Relaxed structures from a DFT study of Zr on Ti's site at the stacking fault on (001) in TiSi2 (Fddd)

They can include metastable forms and reference structures, such as a clean host or a free molecule. Learned potentials proposed many of the starting structures, and made any amorphous part.

A guest at one site (Si72Ti35Zr), relaxed in r2SCAN:
108
Lattice="7.1151 4.1322 0 -7.1573 4.1322 0 -1.1788 -2.0661 25.6527" pbc="T T T"
Si 1.161 0.674 1.022
Ti -1.198 2.067 1.025
Ti 3.559 2.067 1.025
Si -3.56 3.457 1.022
Si 1.197 3.456 1.022
Si 5.954 3.457 1.022
Si -1.239 4.806 1.022
Si 3.518 4.807 1.022
Ti 1.159 6.199 1.025
Ti -4.781 4.129 3.147
Ti -0.023 4.13 3.147
Ti 4.734 4.129 3.147
Si 0.016 1.389 3.151
Si -2.416 2.739 3.151
Si 2.341 2.74 3.151
Si -2.384 5.522 3.15
Si 2.373 5.521 3.152
Si -0.058 6.872 3.152
Ti 0.001 -0.001 5.277
Si -2.362 1.385 5.274
Si 2.397 1.385 5.272
Si -4.797 2.739 5.274
Si -0.041 2.74 5.272
Si 4.718 2.74 5.274
Ti -2.399 4.131 5.275
Ti 2.358 4.131 5.278
Si -0.004 5.518 5.274
Si -1.229 0.669 7.406
Ti -3.58 2.063 7.39
Ti 1.177 2.061 7.383
Si -5.928 3.453 7.408
Si -1.17 3.456 7.402
Si 3.586 3.456 7.405
Si -3.63 4.801 7.403
Si 1.128 4.803 7.408
Ti -1.224 6.191 7.39
Si 1.163 0.691 9.533
Ti -1.208 2.065 9.541
Ti 3.571 2.061 9.541
Si -3.554 3.439 9.546
Si 1.198 3.431 9.532
Si 5.969 3.431 9.541
Si -1.243 4.815 9.547
Si 3.507 4.822 9.542
Ti 1.16 6.195 9.555
Si -0.015 1.299 11.642
Si 2.376 2.831 11.64
Si -2.421 2.8 11.698
Ti -4.779 4.136 11.674
Ti -0.018 4.121 11.674
Ti 4.738 4.128 11.663
Si -2.374 5.461 11.701
Si 2.377 5.467 11.702
Si -0.058 6.927 11.7
Si -1.262 0.718 13.86
Ti -3.588 2.068 13.884
Zr 1.177 2.07 13.88
Si -5.942 3.352 13.863
Si -1.233 3.424 13.857
Si 3.616 3.418 13.863
Si -3.571 4.844 13.855
Si 1.138 4.916 13.86
Ti -1.215 6.204 13.884
Ti -0.002 0.007 16.01
Si -2.365 1.377 16.016
Si -4.807 2.761 16.023
Si 4.719 2.765 16.017
Ti -2.403 4.135 16.023
Ti 2.353 4.131 16.011
Si 0.003 5.514 16.022
Si 2.447 1.364 16.073
Si -0.093 2.779 16.073
Ti -2.377 0.005 18.176
Si -4.726 1.392 18.158
Si 0.032 1.394 18.169
Si -7.188 2.748 18.158
Si -2.43 2.742 18.169
Si 2.326 2.745 18.17
Ti -4.775 4.129 18.192
Ti -0.021 4.146 18.192
Si -2.369 5.53 18.168
Si -1.161 -0.673 20.295
Si -3.595 0.68 20.295
Si 1.162 0.682 20.301
Ti -5.958 2.067 20.292
Ti -1.201 2.067 20.297
Ti 3.557 2.067 20.298
Si -3.557 3.458 20.302
Si 1.197 3.457 20.301
Si -1.241 4.814 20.302
Si -1.215 0.677 22.421
Ti -3.576 2.068 22.426
Ti 1.181 2.069 22.426
Si -5.941 3.457 22.421
Si -1.183 3.459 22.423
Si 3.574 3.459 22.421
Si -3.615 4.809 22.423
Si 1.142 4.81 22.421
Ti -1.219 6.202 22.426
Ti -0.001 -0.001 24.548
Ti -2.401 4.131 24.548
Ti 2.356 4.131 24.548
Si -2.36 1.391 24.551
Si 2.397 1.392 24.551
Si -4.796 2.742 24.55
Si -0.039 2.742 24.551
Si 4.718 2.742 24.55
Si -0.003 5.524 24.55

A guest at one site (Si72Ti35Zr), relaxed in r2SCAN:
108
Lattice="7.1151 4.1322 0 -7.1573 4.1322 0 -1.1788 -2.0661 25.6527" pbc="T T T"
Si 1.16 0.674 1.027
Ti -1.199 2.067 1.029
Ti 3.559 2.067 1.029
Si -3.561 3.457 1.026
Si 1.197 3.457 1.027
Si 5.955 3.457 1.027
Si -1.239 4.807 1.026
Si 3.518 4.806 1.027
Ti 1.159 6.199 1.03
Si 0.015 1.389 3.156
Si -2.416 2.74 3.156
Si 2.341 2.74 3.156
Ti -4.781 4.129 3.152
Ti -0.023 4.129 3.152
Ti 4.734 4.129 3.152
Si -2.384 5.521 3.156
Si 2.373 5.521 3.155
Si -0.059 6.871 3.156
Ti 0.001 -0.001 5.281
Si -2.361 1.385 5.277
Si 2.396 1.385 5.279
Si -4.798 2.74 5.278
Si -0.04 2.74 5.279
Si 4.718 2.74 5.279
Ti -2.399 4.131 5.282
Ti 2.358 4.131 5.282
Si -0.004 5.518 5.279
Si -1.231 0.67 7.409
Ti -3.581 2.061 7.39
Ti 1.176 2.061 7.394
Si -5.928 3.454 7.408
Si -1.171 3.454 7.411
Si 3.587 3.453 7.411
Si -3.631 4.803 7.412
Si 1.127 4.802 7.411
Ti -1.223 6.193 7.394
Si 1.154 0.686 9.542
Si -3.547 3.433 9.539
Si 1.206 3.435 9.547
Si 5.965 3.436 9.541
Si -1.245 4.819 9.548
Si 3.508 4.821 9.54
Ti -1.197 2.064 9.553
Ti 3.56 2.063 9.559
Ti 1.161 6.195 9.553
Si 0.021 1.331 11.689
Si -2.411 2.802 11.687
Si 2.341 2.798 11.699
Ti -4.769 4.13 11.658
Ti -0.019 4.128 11.675
Ti 4.73 4.126 11.657
Si -2.379 5.463 11.701
Si 2.373 5.459 11.69
Si -0.059 6.93 11.687
Si -1.252 0.768 13.792
Si -5.909 3.368 13.795
Si 3.568 3.399 13.848
Si -3.614 4.868 13.846
Ti -3.58 2.07 13.861
Ti 1.174 2.067 13.874
Si -1.19 3.411 13.856
Si 1.144 4.857 13.853
Ti -1.219 6.205 13.874
Zr -0.003 0.003 15.997
Si -2.397 1.404 16.012
Si 2.452 1.405 16.007
Si -4.765 2.739 16.013
Si 4.66 2.737 16.008
Si -0.054 2.808 16.009
Ti -2.405 4.141 16
Ti 2.357 4.129 16
Si 0.009 5.467 16.008
Ti -2.372 0.006 18.175
Si -4.724 1.39 18.157
Si 0.039 1.436 18.213
Si -7.196 2.703 18.213
Si -2.432 2.749 18.158
Si 2.328 2.748 18.156
Ti -4.782 4.136 18.175
Ti -0.019 4.137 18.187
Si -2.37 5.524 18.156
Si -1.162 -0.67 20.307
Si -3.593 0.677 20.293
Si 1.163 0.677 20.307
Ti -5.951 2.062 20.309
Ti -1.208 2.072 20.309
Ti 3.557 2.067 20.294
Si -3.562 3.463 20.292
Si 1.2 3.459 20.304
Si -1.241 4.812 20.304
Si -1.213 0.677 22.429
Ti -3.576 2.069 22.424
Ti 1.181 2.07 22.431
Si -5.944 3.459 22.428
Si -1.182 3.461 22.429
Si 3.573 3.458 22.423
Si -3.615 4.81 22.423
Si 1.141 4.807 22.43
Ti -1.219 6.201 22.431
Ti -0.001 -0.001 24.553
Si -2.362 1.392 24.554
Si 2.398 1.391 24.554
Si -4.795 2.741 24.554
Si -0.039 2.742 24.556
Si 4.718 2.742 24.554
Ti -2.402 4.132 24.553
Ti 2.357 4.131 24.552
Si -0.003 5.524 24.556

A guest at one site (Si72Ti35Zr), relaxed in r2SCAN:
108
Lattice="7.1151 4.1322 0 -7.1573 4.1322 0 -1.1788 -2.0661 25.6527" pbc="T T T"
Si 1.161 0.674 1.03
Ti -1.198 2.066 1.034
Ti 3.559 2.067 1.035
Si -3.561 3.455 1.03
Si 1.197 3.457 1.033
Si 5.954 3.457 1.031
Si -1.239 4.807 1.032
Si 3.518 4.808 1.03
Ti 1.159 6.2 1.034
Si 0.016 1.389 3.16
Si -2.416 2.74 3.16
Si 2.341 2.74 3.161
Ti -4.781 4.129 3.156
Ti -0.023 4.129 3.157
Ti 4.734 4.129 3.156
Si -2.384 5.521 3.161
Si 2.373 5.521 3.16
Si -0.059 6.872 3.16
Ti 0.001 -0.001 5.286
Si -2.361 1.385 5.283
Si 2.396 1.385 5.283
Si -4.797 2.74 5.283
Si -0.04 2.74 5.283
Si 4.718 2.74 5.283
Ti -2.399 4.131 5.286
Ti 2.359 4.131 5.287
Si -0.004 5.518 5.283
Si -1.23 0.67 7.415
Ti -3.581 2.06 7.397
Ti 1.176 2.061 7.397
Si -5.928 3.454 7.414
Si -1.17 3.455 7.414
Si 3.587 3.454 7.416
Si -3.63 4.802 7.415
Si 1.127 4.802 7.416
Ti -1.223 6.193 7.398
Si 1.153 0.688 9.547
Si -3.55 3.434 9.546
Si 1.207 3.434 9.548
Si 5.964 3.434 9.548
Si -1.245 4.819 9.549
Si 3.512 4.82 9.549
Ti -1.197 2.063 9.558
Ti 3.561 2.063 9.56
Ti 1.16 6.196 9.56
Si 0.016 1.328 11.694
Si -2.412 2.8 11.691
Si 2.347 2.798 11.694
Ti -4.777 4.128 11.665
Ti -0.021 4.126 11.672
Ti 4.739 4.13 11.672
Si -2.382 5.462 11.699
Si 2.373 5.462 11.696
Si -0.056 6.93 11.697
Si -1.212 0.735 13.847
Si -5.945 3.408 13.835
Si -1.192 3.4 13.85
Si 3.575 3.397 13.844
Si -3.617 4.86 13.832
Si 1.135 4.87 13.842
Ti -3.573 2.061 13.857
Ti 1.17 2.079 13.857
Ti -1.223 6.202 13.873
Si 2.415 1.424 15.943
Si -4.819 2.718 15.944
Ti 0.005 0.005 15.989
Si -2.35 1.372 16
Si -0.054 2.771 16.001
Si 4.71 2.769 16.003
Ti -2.41 4.133 15.989
Ti 2.355 4.135 15.978
Si 0.002 5.506 16.002
Si -0.007 1.425 18.145
Si -7.23 2.719 18.149
Si -2.392 2.714 18.146
Si -2.326 5.554 18.148
Ti -2.374 -0.001 18.166
Si -4.72 1.35 18.153
Si 2.32 2.79 18.153
Zr -4.777 4.137 18.163
Ti -0.023 4.143 18.166
Si -1.164 -0.672 20.292
Si -3.592 0.675 20.295
Si 1.12 0.694 20.349
Ti -5.954 2.071 20.292
Ti -1.201 2.067 20.304
Ti 3.552 2.064 20.292
Si -3.518 3.446 20.349
Si 1.193 3.465 20.295
Si -1.234 4.812 20.292
Si -1.216 0.676 22.432
Ti -3.575 2.06 22.443
Ti 1.18 2.079 22.443
Si -5.938 3.457 22.435
Si -1.183 3.461 22.431
Si 3.576 3.455 22.42
Si -3.618 4.812 22.435
Si 1.14 4.814 22.421
Ti -1.219 6.202 22.428
Ti -0.002 0 24.558
Si -2.358 1.391 24.563
Si 2.396 1.39 24.562
Si -4.795 2.744 24.562
Si -0.042 2.742 24.563
Si 4.72 2.742 24.556
Ti -2.4 4.131 24.559
Ti 2.356 4.132 24.551
Si -0.004 5.524 24.556

A guest at one site (Si72Ti35Zr), relaxed in r2SCAN:
108
Lattice="7.1151 4.1322 0 -7.1573 4.1322 0 -1.1788 -2.0661 25.6527" pbc="T T T"
Si 1.159 0.679 1.029
Ti -1.199 2.067 1.036
Si -3.559 3.453 1.029
Si 1.199 3.454 1.044
Si 5.955 3.458 1.041
Si -1.24 4.805 1.04
Si 3.516 4.81 1.044
Ti 3.56 2.058 1.051
Ti 1.158 6.209 1.051
Si 0.015 1.389 3.165
Si -2.415 2.74 3.165
Si 2.343 2.742 3.172
Ti -4.781 4.129 3.159
Ti -0.024 4.13 3.167
Ti 4.735 4.129 3.167
Si -2.382 5.521 3.172
Si 2.372 5.519 3.171
Si -0.061 6.872 3.173
Ti 0.001 0 5.296
Si -2.361 1.386 5.291
Si 2.396 1.384 5.291
Si -4.798 2.741 5.291
Si -0.04 2.739 5.291
Si 4.717 2.739 5.293
Ti -2.399 4.13 5.295
Ti 2.359 4.131 5.297
Si -0.004 5.518 5.293
Si -1.231 0.67 7.424
Ti -3.581 2.061 7.406
Ti 1.176 2.061 7.406
Si -5.928 3.454 7.424
Si -1.17 3.454 7.424
Si 3.587 3.454 7.425
Si -3.63 4.803 7.424
Si 1.127 4.802 7.425
Ti -1.223 6.193 7.407
Si 1.154 0.687 9.558
Ti -1.197 2.063 9.569
Ti 3.561 2.063 9.569
Si -3.55 3.434 9.557
Si 1.207 3.434 9.557
Si 5.965 3.434 9.557
Si -1.246 4.819 9.558
Si 3.512 4.82 9.558
Ti 1.161 6.195 9.569
Si 0.017 1.329 11.706
Si -2.413 2.8 11.703
Si 2.345 2.799 11.703
Ti -4.776 4.128 11.679
Ti -0.02 4.128 11.679
Ti 4.738 4.128 11.68
Si -2.382 5.461 11.706
Si 2.376 5.461 11.706
Si -0.056 6.931 11.703
Si -1.218 0.738 13.849
Si -5.944 3.399 13.849
Si -3.616 4.868 13.849
Si 1.139 4.869 13.847
Ti -3.58 2.069 13.875
Ti 1.177 2.07 13.874
Si -1.188 3.4 13.852
Si 3.572 3.398 13.852
Ti -1.224 6.204 13.875
Ti -0.003 0.002 15.984
Si -2.355 1.378 16
Si 2.401 1.379 15.994
Si -4.807 2.762 15.994
Si -0.047 2.764 15.995
Si 4.709 2.765 16.001
Ti -2.403 4.135 15.992
Ti 2.355 4.136 15.984
Si 0.004 5.513 15.993
Si -4.725 1.396 18.129
Si 0.03 1.399 18.125
Si -7.19 2.743 18.13
Si -2.426 2.74 18.141
Si 2.329 2.741 18.125
Ti -4.768 4.132 18.139
Ti -0.027 4.143 18.139
Si -2.372 5.532 18.141
Ti -2.377 0.005 18.155
Si 1.151 0.638 20.219
Si 1.208 3.501 20.22
Si -1.161 -0.679 20.278
Si -3.595 0.686 20.278
Ti -5.958 2.067 20.261
Ti -1.195 2.069 20.272
Ti 3.551 2.065 20.272
Si -3.558 3.453 20.276
Si -1.241 4.819 20.276
Si -1.262 0.65 22.413
Ti -3.574 2.065 22.416
Zr 1.18 2.069 22.416
Si -5.937 3.414 22.415
Si -1.221 3.484 22.409
Si 3.62 3.486 22.412
Si -3.579 4.784 22.409
Si 1.138 4.854 22.415
Ti -1.222 6.206 22.416
Ti 0.003 0.003 24.552
Si -2.365 1.393 24.553
Si 2.439 1.379 24.611
Si -4.793 2.737 24.555
Si 4.723 2.74 24.553
Si -0.081 2.754 24.611
Ti -2.401 4.132 24.563
Ti 2.352 4.129 24.552
Si -0.006 5.529 24.555

A guest at one site (Si72Ti35Zr), relaxed in r2SCAN:
108
Lattice="7.1151 4.1322 0 -7.1573 4.1322 0 -1.1788 -2.0661 25.6527" pbc="T T T"
Ti -1.194 2.069 1.034
Ti 3.554 2.065 1.034
Si -3.558 3.451 1.031
Si 5.953 3.452 1.029
Si -1.242 4.813 1.031
Si 3.519 4.812 1.029
Ti 1.159 6.199 1.045
Si 1.151 0.632 1.087
Si 1.207 3.499 1.087
Si 0.014 1.392 3.178
Si -2.413 2.736 3.163
Si 2.343 2.736 3.178
Ti -4.773 4.124 3.178
Ti -0.031 4.135 3.178
Ti 4.734 4.129 3.162
Si -2.387 5.525 3.163
Si 2.375 5.522 3.174
Si -0.06 6.872 3.174
Ti 0.001 -0.002 5.301
Si -2.362 1.385 5.293
Si 2.394 1.385 5.299
Si -4.798 2.738 5.3
Si -0.038 2.74 5.299
Si 4.718 2.741 5.293
Ti -2.399 4.131 5.293
Ti 2.358 4.132 5.301
Si -0.003 5.52 5.3
Si -1.231 0.671 7.428
Ti -3.58 2.06 7.411
Ti 1.176 2.061 7.412
Si -5.927 3.454 7.43
Si -1.172 3.455 7.427
Si 3.588 3.454 7.428
Si -3.629 4.802 7.428
Si 1.126 4.803 7.431
Ti -1.224 6.194 7.411
Si 1.154 0.687 9.563
Ti -1.197 2.064 9.573
Ti 3.561 2.063 9.573
Si -3.55 3.434 9.561
Si 1.207 3.435 9.562
Si 5.965 3.435 9.561
Si -1.246 4.819 9.562
Si 3.512 4.819 9.562
Ti 1.161 6.196 9.574
Si 0.018 1.329 11.711
Si -2.413 2.8 11.708
Si 2.345 2.799 11.708
Ti -4.777 4.128 11.684
Ti -0.019 4.128 11.685
Ti 4.738 4.128 11.684
Si -2.382 5.461 11.711
Si 2.375 5.461 11.71
Si -0.056 6.932 11.708
Si -1.217 0.737 13.852
Ti -3.58 2.07 13.879
Ti 1.177 2.071 13.88
Si -5.944 3.399 13.855
Si -1.187 3.399 13.856
Si 3.571 3.399 13.856
Si -3.618 4.869 13.853
Si 1.14 4.87 13.854
Ti -1.223 6.202 13.88
Ti -0.003 0.003 15.989
Si -2.354 1.379 16
Si 2.403 1.38 16.002
Si -4.807 2.764 16
Si -0.049 2.766 16.003
Si 4.708 2.763 16.003
Ti -2.403 4.136 15.99
Ti 2.355 4.134 15.99
Si 0.004 5.51 16.002
Si -4.724 1.395 18.131
Si 0.029 1.393 18.132
Si -7.186 2.746 18.132
Si -2.432 2.744 18.131
Si 2.329 2.744 18.139
Si -2.371 5.528 18.138
Ti -2.377 0.006 18.151
Ti -4.775 4.137 18.151
Ti -0.019 4.137 18.159
Si -1.158 -0.677 20.262
Si -3.597 0.679 20.266
Si 1.159 0.684 20.262
Ti -5.958 2.057 20.255
Ti -1.202 2.077 20.254
Ti 3.557 2.067 20.271
Si -3.559 3.46 20.266
Si 1.2 3.454 20.277
Si -1.241 4.817 20.277
Si -1.257 0.69 22.347
Si -5.9 3.446 22.346
Ti -3.576 2.069 22.395
Ti 1.177 2.066 22.407
Si -1.187 3.464 22.403
Si 3.569 3.461 22.405
Si -3.61 4.807 22.405
Si 1.146 4.804 22.403
Ti -1.215 6.204 22.407
Zr -0.001 0 24.543
Si -2.397 1.418 24.549
Si 2.442 1.418 24.546
Si -4.759 2.715 24.549
Si 4.673 2.715 24.546
Si -0.044 2.786 24.543
Ti -2.404 4.136 24.543
Ti 2.359 4.127 24.543
Si 0.002 5.479 24.543
